Relaxed structures: Sc2GeTe

Films of Sc2GeTe with (11-20) faces were cut to different thicknesses. Each has the bulk's composition, and bare surfaces. Indices refer to the conventional cell of the ordered crystal (P63/mmc). The in-plane lattice was held at the bulk's, and all atoms relaxed.

Sc2GeTe (P63/mmc), relaxed in PBEsol (GPAW):
{"group": "P6_3/mmc", "cell": {"a": 3.959, "c": 13.219}, "sites": [["Ge", "2a", 0, 0, 0], ["Sc", "4f", "1/3", "2/3", 0.6093], ["Te", "2c", "1/3", "2/3", 0.25]]}

The (11-20) surface of Sc2GeTe (P63/mmc), 4.0 Å film, relaxed in r2SCAN (VASP):
16
Lattice="13.3958 0 0 0 6.9693 0 0 0 14.9822" pbc="T T F"
Te 10.047 0.433 6.007
Te 3.349 6.536 6.007
Ge 0 3.485 6.373
Ge 6.698 3.485 6.373
Sc 1.565 1.533 7.207
Sc 5.132 1.533 7.207
Sc 8.263 5.436 7.207
Sc 11.83 5.436 7.207
Sc 8.263 1.952 7.776
Sc 11.83 1.952 7.776
Sc 1.565 5.018 7.776
Sc 5.132 5.018 7.776
Ge 0 0 8.609
Ge 6.698 0 8.609
Te 3.349 3.052 8.975
Te 10.047 3.918 8.975

The (11-20) surface of Sc2GeTe (P63/mmc), 4.0 Å film, relaxed in PBEsol (GPAW):
16
Lattice="13.2188 0 0 0 6.8567 0 0 0 14.9822" pbc="T T F"
Te 9.914 0.623 6.103
Te 3.305 6.234 6.103
Ge 0 3.428 6.325
Ge 6.609 3.428 6.325
Sc 1.511 1.396 7.092
Sc 5.099 1.396 7.092
Sc 8.12 5.461 7.092
Sc 11.708 5.461 7.092
Sc 8.12 2.032 7.89
Sc 11.708 2.032 7.89
Sc 1.511 4.824 7.89
Sc 5.099 4.824 7.89
Ge 0 0 8.657
Ge 6.609 0 8.657
Te 3.305 2.805 8.879
Te 9.914 4.051 8.879
